Relaxed structures: Ia-3 Lu2O3(110) on Fm-3m Li2Se(110)

2 cells of Lu2O3(110) on 6 of Li2Se(110), with [001] along [1-1-1]; the film is strained by +0.7% and +0.7% in the plane and −0.5% along its normal. The learned potential PET-MAD placed the film on the substrate, for up to three pairs of terminations. DFT then relaxed up to 6 Å on each side of the interface, with the rest of the substrate held and the rest of the film rigid, and the same atoms of each slab alone.

The strained slab of Ia-3 Lu2O3(110) alone (80 Lu and 120 O atoms), relaxed in r2SCAN+rVV10:
200
Lattice="8.4201 5.9539 0 -8.4201 11.9079 0 0 0 30.24" pbc="T T F"
O 6.775 7.521 6.831
O -1.645 10.498 6.831
O -3.055 4.805 6.87
Lu 2.531 7.189 6.919
O 2.545 9.321 6.939
Lu -5.889 10.166 6.919
O -5.875 12.298 6.939
O -3.055 13.736 6.87
Lu 0.392 0.822 7.112
Lu 4.594 3.755 7.119
O 2.921 5.076 7.054
Lu -3.826 6.732 7.119
O -5.499 8.053 7.054
Lu 0.392 9.753 7.112
O 0.731 2.87 7.235
O 0.54 7.494 7.181
O 0.731 11.801 7.235
O 0.54 16.425 7.181
Lu -1.296 3.656 7.281
Lu -1.296 12.587 7.281
O 5.859 4.748 8.394
O -2.561 7.725 8.394
Lu 3.999 9.758 8.41
Lu -4.421 12.735 8.41
O 3.803 7.482 8.537
O -4.617 10.459 8.537
Lu 1.71 4.036 8.651
O -0.235 5.022 8.685
Lu 5.947 6.939 8.715
Lu -2.473 9.916 8.715
Lu 1.71 12.967 8.651
O -0.235 13.953 8.685
O 3.7 2.975 8.813
O 3.7 11.906 8.813
Lu -0.512 7.135 8.998
Lu -0.512 16.066 8.998
O 8.061 6.422 9.057
O 6.071 9.108 9.057
O -0.36 9.399 9.057
O -2.349 12.085 9.057
Lu 4.748 4.205 10.348
Lu -3.672 7.182 10.348
O 0.715 2.967 10.386
O 3.01 9.447 10.366
O 0.716 11.898 10.386
O -5.411 12.424 10.366
O 2.671 5.04 10.476
O 2.671 13.971 10.476
Lu -1.103 4.181 10.558
Lu 3.082 7.174 10.57
O 0.936 7.479 10.63
Lu -5.338 10.151 10.57
Lu -1.103 13.112 10.558
O 0.936 16.41 10.63
O -1.699 6.317 10.727
O 5.178 6.297 10.711
O -3.242 9.274 10.711
O -1.699 15.248 10.727
Lu 0.865 0.833 10.79
Lu 0.865 9.764 10.79
O 5.963 9.298 12.024
O -2.457 12.275 12.024
O 4.082 3.21 12.11
Lu 1.894 3.802 12.107
O -4.338 6.187 12.11
Lu 1.894 12.733 12.107
O 7.747 6.201 12.257
Lu -0.349 6.974 12.345
O -0.673 9.178 12.257
Lu 3.863 9.952 12.344
Lu -4.557 12.929 12.344
Lu -0.349 15.905 12.345
O -0.022 4.768 12.433
O -0.022 13.698 12.433
Lu 5.832 7.171 12.58
O 3.643 7.764 12.578
Lu -2.588 10.148 12.58
O -4.777 10.741 12.578
O 1.762 1.676 12.664
O 1.762 10.607 12.664
Lu -1.54 4.193 13.908
Lu -1.54 13.124 13.908
O 2.538 4.663 13.987
O 0.987 7.627 13.975
O -7.434 10.604 13.975
O 2.539 13.594 13.987
Lu 0.423 0.823 14.145
Lu 4.635 3.802 14.146
O -1.635 6.476 14.067
Lu -3.785 6.779 14.146
Lu 0.423 9.754 14.145
O -1.635 15.407 14.067
O 5.065 5.928 14.223
O -3.355 8.905 14.223
O -1.398 2.067 14.314
O 4.745 10.463 14.303
O -1.398 10.998 14.314
O -3.675 13.44 14.303
Lu 2.95 6.783 14.38
Lu -5.47 9.76 14.38
O 1.673 1.796 15.626
O 1.673 10.727 15.626
O -0.377 4.515 15.709
Lu -0.205 6.78 15.706
O -0.377 13.446 15.709
Lu -0.205 15.711 15.706
Lu 1.757 3.998 15.945
Lu 5.969 6.973 15.945
O 4.003 8.019 15.857
Lu -2.451 9.95 15.945
O -4.418 10.996 15.857
Lu 1.757 12.929 15.945
O 7.935 5.928 16.033
O -0.485 8.905 16.033
O 3.89 3.481 16.182
O -4.53 6.458 16.182
Lu 3.722 10.145 16.184
Lu -4.698 13.121 16.184
O 1.842 6.2 16.266
O 1.842 15.131 16.266
Lu 0.567 1.212 17.509
Lu 0.567 10.143 17.509
O 4.912 5.93 17.576
O -1.232 6.463 17.587
O -3.508 8.907 17.576
O -1.232 15.393 17.587
Lu -1.121 4.193 17.745
Lu 3.095 7.172 17.746
O 6.87 8.022 17.667
Lu -5.325 10.149 17.746
O -1.55 10.999 17.667
Lu -1.121 13.124 17.745
O 5.15 10.451 17.824
O -3.27 13.428 17.824
O 0.98 3.33 17.905
O 2.529 9.301 17.915
O -5.891 12.278 17.915
O 0.98 12.261 17.905
Lu 5.054 3.802 17.982
Lu -3.366 6.779 17.982
O 1.761 6.309 19.222
O 1.761 15.24 19.222
O -0.112 0.247 19.324
Lu 6.118 6.773 19.334
O -0.112 9.178 19.324
Lu -2.302 9.75 19.334
O 3.536 3.216 19.486
Lu -0.354 6.973 19.543
O 3.536 12.147 19.486
Lu -0.354 15.903 19.543
O 4.202 7.751 19.633
Lu 3.879 9.956 19.561
O -4.218 10.728 19.633
Lu -4.542 12.933 19.561
Lu 1.614 4.207 19.77
O -0.589 4.778 19.824
Lu 1.614 13.138 19.77
O -0.589 13.709 19.824
O 5.957 4.636 19.905
O -2.464 7.612 19.905
Lu 2.713 7.202 21.156
O 6.78 7.672 21.206
Lu -5.707 10.179 21.156
O -1.64 10.649 21.206
O -3.214 4.639 21.256
O 2.592 9.436 21.25
O -5.828 12.412 21.25
O -3.214 13.57 21.256
Lu 0.46 0.849 21.408
Lu 0.46 9.78 21.408
O 0.851 3.013 21.509
Lu 4.633 3.773 21.501
O 2.812 5.036 21.549
Lu -3.787 6.75 21.501
O 0.53 7.502 21.485
O -5.608 8.013 21.549
O 0.851 11.944 21.509
O 0.53 16.433 21.485
Lu -1.233 3.881 21.817
Lu -1.233 12.812 21.817
O 5.933 4.766 22.864
O 3.882 7.503 22.887
O -2.487 7.744 22.864
Lu 4.09 9.712 22.903
O -4.538 10.48 22.887
Lu -4.331 12.689 22.903
Lu 1.795 4.035 23.045
Lu 1.795 12.966 23.045
Lu 6.005 7.027 23.074
Lu -2.415 10.004 23.074
O 3.456 2.791 23.25
O -0.034 5.16 23.226
Lu -0.531 7.261 23.243
O 3.456 11.722 23.25
O -0.034 14.091 23.226
Lu -0.531 16.192 23.243
O -0.275 0.446 23.397
O -0.275 9.377 23.397
O 6.036 9.123 23.483
O -2.385 12.1 23.483

The interface (108 Li, 80 Lu, 120 O and 54 Se atoms), relaxed in r2SCAN+rVV10:
362
Lattice="8.4201 5.9539 0 -8.4201 11.9079 0 0 0 50.4" pbc="T T F"
Se -4.207 5.953 7.431
Se 0.004 5.953 7.431
Se 4.214 5.953 7.431
Se -8.416 11.907 7.431
Se -4.207 11.907 7.431
Se 0.004 11.907 7.431
Li -2.101 4.629 7.529
Li 2.109 4.629 7.529
Li 6.319 4.629 7.529
Li -2.103 7.276 7.536
Li 2.107 7.276 7.536
Li 6.317 7.276 7.536
Li -6.311 10.583 7.529
Li -2.101 10.583 7.529
Li 2.109 10.583 7.529
Li -6.313 13.23 7.536
Li -2.103 13.23 7.536
Li 2.107 13.23 7.536
Li 0 1.465 9.514
Se -2.102 2.977 9.475
Se 2.108 2.977 9.475
Li 0 4.489 9.518
Li 4.21 4.489 9.518
Li -4.211 7.419 9.514
Li -0.001 7.419 9.514
Li 4.209 7.419 9.514
Se -6.312 8.931 9.475
Se -2.102 8.931 9.475
Se 2.108 8.931 9.475
Li -4.21 10.443 9.518
Li 0.001 10.443 9.518
Li 4.21 10.443 9.518
Li -4.211 13.373 9.514
Li -0.001 13.373 9.514
Se -2.102 14.885 9.475
Li 0.001 16.396 9.518
Se 0.001 0 11.628
Li 2.105 1.487 11.611
Li -2.101 4.47 11.611
Li 2.109 4.47 11.611
Li 6.319 4.47 11.611
Se -4.209 5.954 11.628
Se 0.001 5.954 11.628
Se 4.211 5.954 11.628
Li -2.105 7.441 11.611
Li 2.105 7.441 11.611
Li 6.315 7.441 11.611
Li -6.311 10.424 11.611
Li -2.101 10.424 11.611
Li 2.109 10.424 11.611
Se -4.209 11.908 11.628
Se 0.001 11.908 11.628
Li -2.105 13.395 11.611
Li 2.105 13.395 11.611
Li 0 1.488 13.706
Se -2.105 2.977 13.706
Se 2.105 2.977 13.706
Li 0 4.465 13.706
Li 4.21 4.465 13.706
Li -4.21 7.442 13.706
Li 0 7.442 13.706
Li 4.21 7.442 13.706
Se -6.315 8.931 13.706
Se -2.105 8.931 13.706
Se 2.105 8.931 13.706
Li -4.21 10.419 13.706
Li 0 10.419 13.706
Li 4.21 10.419 13.706
Li -4.21 13.396 13.706
Li 0 13.396 13.706
Se -2.105 14.885 13.706
Li 0 16.373 13.706
Se 0 0 15.811
Li 2.105 1.488 15.811
Li -2.105 4.465 15.811
Li 2.105 4.465 15.811
Li 6.315 4.465 15.811
Se -4.21 5.954 15.811
Se 0 5.954 15.811
Se 4.21 5.954 15.811
Li -2.105 7.442 15.811
Li 2.105 7.442 15.811
Li 6.315 7.442 15.811
Li -6.315 10.419 15.811
Li -2.105 10.419 15.811
Li 2.105 10.419 15.811
Se -4.21 11.908 15.811
Se 0 11.908 15.811
Li -2.105 13.396 15.811
Li 2.105 13.396 15.811
Li 0 1.488 17.916
Se -2.105 2.977 17.916
Se 2.105 2.977 17.916
Li 0 4.465 17.916
Li 4.21 4.465 17.916
Li -4.21 7.442 17.916
Li 0 7.442 17.916
Li 4.21 7.442 17.916
Se -6.315 8.931 17.916
Se -2.105 8.931 17.916
Se 2.105 8.931 17.916
Li -4.21 10.419 17.916
Li 0 10.419 17.916
Li 4.21 10.419 17.916
Li -4.21 13.396 17.916
Li 0 13.396 17.916
Se -2.105 14.885 17.916
Li 0 16.373 17.916
Se 4.21 5.936 19.944
Li 2.053 1.457 19.987
Li 2.073 4.45 20.001
Li -2.162 4.464 19.981
Se -0.04 5.965 20.03
Se 8.397 5.955 20.021
Li 2.11 7.421 20.026
Li 6.313 7.471 20.006
Li 2.085 10.405 20.033
Se -4.182 11.893 20.011
Se 4.182 11.945 20.048
Li -2.06 13.392 19.978
Li -2.069 16.359 19.998
Li -2.142 7.484 20.059
Li -6.324 10.436 20.056
Li -2.067 10.391 20.066
Se 0.026 11.907 20.096
Li 2.123 13.465 20.063
Li 4.203 4.256 21.853
Se 2.017 2.87 22.046
Li 0.04 4.336 22.022
Li -4.268 13.528 21.978
Li 4.351 7.341 22.076
Li -0.081 7.469 22.108
Se 6.215 9.017 22.089
Li 4.025 10.379 22.119
Se -2.034 14.803 22.073
Li -0.184 1.544 22.208
Li -4.276 7.568 22.211
Se 2.09 8.851 22.186
Li -4.117 10.429 22.197
Li 0.227 13.523 22.166
Li -0.14 16.416 22.17
Se -2.08 8.951 22.267
Se -6.297 9.149 22.285
Li 0.075 10.385 22.289
Li -2.153 5.39 22.929
Li -1.973 12.41 22.95
Li -6.391 11.653 23.284
Li 2.087 6.838 23.514
Se 4.099 5.529 23.826
Se -4.105 12.223 24.009
Li 1.957 4.308 24.143
Se -4.207 6.008 24.121
Se -0.052 5.787 24.201
Se 8.208 6.074 24.216
Se 0.064 12.001 24.259
Li -2.016 16.342 24.411
Li -1.875 7.517 24.591
Li 2.308 10.242 24.719
Li 1.829 13.629 24.813
Li 5.474 7.558 25.09
Li -2.996 10.625 25.323
Li -5.425 13.416 25.54
O -2.141 15.815 26.231
Lu -2.257 4.913 26.345
O -4.129 9.652 26.343
Lu -2.4 13.672 26.349
O 4.267 6.888 26.383
O -2.086 7.158 26.387
O 1.723 9.414 26.385
O 6.486 8.665 26.484
Lu -0.046 1.574 26.619
Lu 4.201 4.694 26.568
O -6.569 12.457 26.612
Lu -4.218 7.526 26.692
Lu -0.044 10.615 26.694
O -2.042 11.543 26.723
O 2.064 14.09 26.681
Lu -6.093 10.377 26.813
O -4.359 14.303 26.808
O 2.159 5.135 26.869
Lu 2.261 7.35 26.863
O 4.304 11.298 27.133
Lu 5.386 7.445 28.057
O 1.035 11.603 28.15
O -1.298 14.019 28.136
O 0.982 2.658 28.153
O -1.242 5.136 28.17
O 7.466 6.551 28.203
Lu -3.059 10.32 28.154
Lu -1.364 16.275 28.236
O -0.925 9.535 28.306
Lu 2.859 10.338 28.299
Lu -5.603 13.349 28.342
Lu -1.334 7.388 28.365
O 0.799 15.982 28.384
Lu 0.91 4.811 28.549
O 5.019 5.268 28.476
O 0.803 7.053 28.455
O 3.369 8.233 28.51
O -5.029 11.182 28.51
Lu 0.894 13.765 28.499
O -3.44 8.201 28.573
O -4.231 14.186 29.82
Lu -0.184 1.843 29.915
O 6.068 8.374 29.907
Lu -0.163 10.782 29.946
O 4.152 11.176 29.867
O -2.352 11.357 29.931
O 2.39 14.306 30.03
Lu -2.155 4.605 30.133
O 2.411 5.384 30.067
Lu -6.369 10.546 30.144
Lu -2.136 13.543 30.142
Lu 2.064 7.58 30.162
O 1.739 9.78 30.221
O -6.682 12.752 30.218
O -1.893 15.73 30.336
Lu 4.329 4.41 30.364
O -1.923 6.762 30.401
Lu -4.111 7.345 30.406
O -0.03 12.91 30.423
O -0.038 3.947 30.451
Lu 3.256 10.357 31.701
Lu -5.164 13.334 31.701
O 0.733 6.927 31.768
O 7.607 6.911 31.779
O -0.813 9.888 31.779
O 0.733 15.858 31.768
Lu 1.298 4.8 31.938
Lu 5.505 7.772 31.937
O 3.358 8.076 31.859
Lu -2.916 10.749 31.937
O -5.062 11.053 31.859
Lu 1.298 13.731 31.938
O 5.075 5.644 32.016
O -3.345 8.621 32.016
O 3.117 3.556 32.107
O 5.391 10.04 32.096
O 3.117 12.487 32.107
O -3.029 13.017 32.096
Lu -1.226 7.77 32.174
Lu -1.226 16.701 32.174
O 0.049 3.819 33.418
O 0.049 12.749 33.418
Lu 1.931 7.768 33.501
O 2.102 10.028 33.504
Lu -6.489 10.745 33.501
O -6.318 13.005 33.504
Lu -0.035 1.62 33.737
Lu 4.174 4.596 33.738
O -2.276 6.533 33.651
Lu -4.246 7.573 33.738
Lu -0.035 10.551 33.737
O -2.276 15.463 33.651
O 2.202 5.64 33.827
O 2.203 14.571 33.827
Lu -2 4.403 33.974
O 6.25 8.096 33.972
O -2.171 11.073 33.972
Lu -2 13.334 33.974
O -0.117 8.352 34.057
O -0.117 17.283 34.057
Lu 1.155 4.399 35.302
Lu 1.155 13.33 35.302
O 5.234 5.638 35.369
O 2.958 8.088 35.381
O -3.186 8.614 35.369
O -5.463 11.065 35.381
O 3.275 3.549 35.461
Lu -1.368 7.374 35.539
Lu 2.845 10.352 35.54
O 3.275 12.48 35.461
Lu -5.575 13.329 35.54
Lu -1.368 16.305 35.539
O 4.992 10.049 35.616
O -3.428 13.026 35.616
O 0.741 2.282 35.697
O -0.802 5.242 35.708
O 0.741 11.213 35.697
O -0.802 14.173 35.708
Lu 5.093 7.77 35.774
Lu -3.327 10.747 35.774
O -0.034 8.228 37.02
O -0.034 17.159 37.02
Lu 4.039 4.796 37.1
O 1.846 5.389 37.102
Lu -4.381 7.773 37.1
O 1.846 14.32 37.102
Lu -2.141 4.599 37.338
Lu 2.07 7.574 37.339
O 6.609 8.35 37.251
Lu -6.35 10.551 37.339
O -1.811 11.327 37.251
Lu -2.141 13.53 37.338
O -2.471 6.801 37.427
O -2.471 15.732 37.427
Lu 0.1 1.423 37.577
O 2.293 9.757 37.575
Lu 0.1 10.354 37.577
O -6.127 12.734 37.575
O 4.175 6.92 37.659
O -4.245 9.897 37.659
Lu -0.932 7.391 38.924
Lu -0.932 16.322 38.924
O 3.394 3.915 38.983
O 4.918 9.887 38.97
O 3.394 12.846 38.983
O -3.503 12.864 38.97
Lu 1.292 4.798 39.135
O -0.855 5.096 39.075
Lu 1.292 13.729 39.135
O -0.855 14.027 39.075
O 0.868 2.663 39.226
Lu 5.515 7.754 39.158
Lu -2.905 10.731 39.158
O 0.868 11.594 39.226
O 7.339 6.543 39.323
O 1.223 7.082 39.349
O -1.081 9.52 39.323
O 1.223 16.013 39.349
Lu 2.953 10.749 39.364
Lu -5.468 13.726 39.364
Lu -2.299 4.754 40.728
O 4.266 6.738 40.661
O -2.145 7.03 40.672
O -4.154 9.715 40.661
Lu -2.299 13.685 40.728
O -2.145 15.961 40.672
O 1.902 9.524 40.919
O -6.519 12.501 40.919
Lu 4.146 4.561 41.022
Lu -4.274 7.538 41.022
O 6.379 8.598 41.041
O -2.041 11.575 41.041
Lu -0.087 1.664 41.104
Lu -0.087 10.595 41.104
O 1.988 5.082 41.189
O 1.988 14.013 41.189
Lu 2.19 7.381 41.344
Lu -6.23 10.358 41.344
O 4.071 11.294 41.328
O -4.349 14.271 41.328
O 7.346 6.45 42.525
Lu 5.312 7.229 42.477
O -1.074 9.428 42.525
Lu -3.108 10.206 42.477
O -1.277 5.087 42.572
Lu -1.411 7.36 42.649
Lu 2.81 10.313 42.633
Lu -5.61 13.29 42.633
O -1.277 14.018 42.572
Lu -1.411 16.291 42.649
O 1.128 2.678 42.742
O 1.128 11.609 42.742
Lu 0.729 4.796 42.837
O 0.744 6.937 42.829
Lu 0.729 13.727 42.837
O 0.744 15.868 42.829
O 4.946 5.136 42.926
O -3.474 8.113 42.926
O 3.56 8.382 42.909
O -4.86 11.358 42.909

The strained slab of Ia-3 Lu2O3(110) alone (80 Lu and 120 O atoms), relaxed in r2SCAN+rVV10:
200
Lattice="8.4201 5.9539 0 -8.4201 11.9079 0 0 0 30.24" pbc="T T F"
O 4.24 6.737 6.84
O -4.18 9.714 6.84
O -2.11 6.989 6.911
O -2.11 15.92 6.911
O -1.85 2.784 7.132
Lu -2.353 4.89 7.062
O 1.646 9.341 7.087
O -1.85 11.715 7.132
O -6.774 12.319 7.087
Lu -2.353 13.821 7.062
Lu 4.197 4.66 7.235
Lu -4.223 7.637 7.235
Lu -0.023 1.644 7.267
Lu -0.023 10.575 7.267
O 2.102 5.135 7.43
Lu 2.292 7.338 7.414
Lu -6.128 10.315 7.414
O 2.102 14.066 7.43
O 4.129 11.329 7.461
O -4.29 14.306 7.461
Lu 5.38 7.448 8.505
Lu -3.04 10.425 8.505
O 0.997 2.66 8.726
O 0.997 11.591 8.727
O -1.285 5.147 8.796
O 7.457 6.586 8.79
O -0.963 9.563 8.79
Lu 2.816 10.332 8.805
Lu -5.604 13.31 8.805
O -1.285 14.078 8.796
Lu -1.351 7.399 8.887
Lu -1.351 16.33 8.887
O 0.782 7.051 9.023
O 3.396 8.22 9.031
O -5.024 11.197 9.031
O 0.783 15.982 9.023
Lu 0.896 4.833 9.129
O 4.988 5.29 9.079
O -3.432 8.267 9.079
Lu 0.896 13.764 9.129
O 6.044 8.375 10.444
O 4.151 11.189 10.37
O -2.377 11.352 10.444
O -4.269 14.166 10.37
Lu -0.197 1.848 10.494
Lu -0.197 10.779 10.494
O 2.391 5.384 10.63
O 2.391 14.315 10.63
Lu -2.167 4.604 10.724
Lu 2.063 7.585 10.709
Lu -6.357 10.562 10.709
Lu -2.167 13.535 10.724
O 1.729 9.773 10.764
O -6.691 12.75 10.764
Lu 4.304 4.395 10.937
O -1.937 6.793 10.94
Lu -4.116 7.372 10.937
O -1.938 15.724 10.94
O -0.052 3.948 11.023
O -0.052 12.879 11.023
O 0.717 6.931 12.324
O 7.592 6.915 12.335
O -0.828 9.892 12.335
Lu 3.241 10.361 12.257
Lu -5.179 13.338 12.257
O 0.717 15.862 12.324
O 3.343 8.08 12.415
O -5.077 11.057 12.415
Lu 1.283 4.803 12.494
Lu 5.489 7.776 12.493
Lu -2.931 10.753 12.493
Lu 1.283 13.734 12.494
O 5.06 5.648 12.572
O -3.36 8.625 12.572
O 3.102 3.56 12.663
Lu -1.241 7.774 12.73
O 5.376 10.044 12.653
O 3.102 12.491 12.663
O -3.044 13.021 12.653
Lu -1.241 16.705 12.73
O 0.034 3.822 13.974
O 0.034 12.753 13.974
Lu 1.916 7.771 14.057
O 2.087 10.032 14.06
Lu -6.504 10.748 14.057
O -6.333 13.009 14.06
O -2.291 6.537 14.207
O -2.291 15.467 14.207
Lu -0.05 1.624 14.293
Lu 4.159 4.6 14.295
Lu -4.261 7.577 14.295
Lu -0.05 10.555 14.293
O 2.187 5.644 14.383
O 2.187 14.575 14.383
Lu -2.015 4.407 14.53
O 6.234 8.1 14.528
O -2.186 11.076 14.528
Lu -2.015 13.338 14.53
O -0.132 8.356 14.613
O -0.132 17.287 14.613
Lu 1.14 4.403 15.858
O 5.219 5.641 15.925
O 2.942 8.092 15.937
O -3.201 8.618 15.925
O -5.478 11.069 15.937
Lu 1.14 13.334 15.858
O 3.26 3.553 16.017
O 3.26 12.484 16.017
Lu -1.383 7.378 16.095
Lu 2.83 10.356 16.096
Lu -5.59 13.333 16.096
Lu -1.383 16.309 16.095
O 4.977 10.053 16.172
O -3.443 13.03 16.172
O 0.726 2.285 16.253
O -0.817 5.246 16.264
Lu 5.078 7.774 16.33
Lu -3.342 10.751 16.33
O 0.726 11.216 16.253
O -0.817 14.177 16.264
O -0.049 8.232 17.576
O -0.049 17.163 17.576
Lu 4.024 4.8 17.656
O 1.831 5.393 17.658
Lu -4.396 7.777 17.656
O 1.831 14.324 17.658
O 6.594 8.354 17.807
O -1.826 11.331 17.807
Lu -2.156 4.603 17.894
Lu 2.055 7.577 17.895
Lu -6.365 10.554 17.895
Lu -2.156 13.534 17.894
O -2.486 6.805 17.983
O -2.486 15.736 17.983
Lu 0.085 1.427 18.133
O 2.278 9.761 18.131
Lu 0.085 10.358 18.133
O -6.142 12.738 18.131
O 4.16 6.924 18.215
O -4.261 9.901 18.215
O 3.379 3.919 19.539
Lu -0.947 7.395 19.48
O 4.902 9.89 19.526
O -3.518 12.868 19.526
O 3.379 12.85 19.539
Lu -0.947 16.326 19.48
O -0.87 5.1 19.631
O -0.87 14.031 19.631
Lu 1.277 4.802 19.691
Lu 5.5 7.758 19.714
Lu -2.92 10.735 19.714
Lu 1.277 13.732 19.691
O 0.853 2.667 19.782
O 0.853 11.598 19.782
O 7.324 6.546 19.879
O 1.208 7.086 19.905
O -1.097 9.524 19.879
Lu 2.938 10.753 19.92
Lu -5.483 13.73 19.92
O 1.208 16.017 19.905
O 4.251 6.742 21.218
O -2.16 7.034 21.228
O -4.169 9.719 21.218
O -2.16 15.965 21.228
Lu -2.314 4.758 21.284
Lu -2.314 13.689 21.284
O 1.887 9.528 21.475
O -6.534 12.505 21.475
Lu 4.131 4.565 21.578
Lu -4.289 7.542 21.578
O 6.364 8.602 21.598
O -2.056 11.579 21.598
Lu -0.102 1.668 21.66
O 1.973 5.086 21.745
Lu -0.102 10.599 21.66
O 1.973 14.017 21.745
Lu 2.175 7.385 21.9
Lu -6.245 10.362 21.9
O 4.056 11.298 21.884
O -4.364 14.275 21.884
Lu 5.297 7.233 23.033
Lu -3.123 10.21 23.033
O -1.292 5.091 23.129
O 7.331 6.454 23.081
O -1.089 9.431 23.081
O -1.292 14.022 23.129
Lu -1.426 7.364 23.205
Lu 2.795 10.317 23.19
Lu -5.625 13.294 23.19
Lu -1.426 16.295 23.205
O 1.113 2.682 23.298
O 1.113 11.613 23.298
Lu 0.714 4.8 23.393
O 0.729 6.941 23.385
Lu 0.714 13.731 23.393
O 0.729 15.872 23.385
O 4.931 5.14 23.482
O -3.489 8.117 23.482
O 3.545 8.386 23.465
O -4.875 11.362 23.465
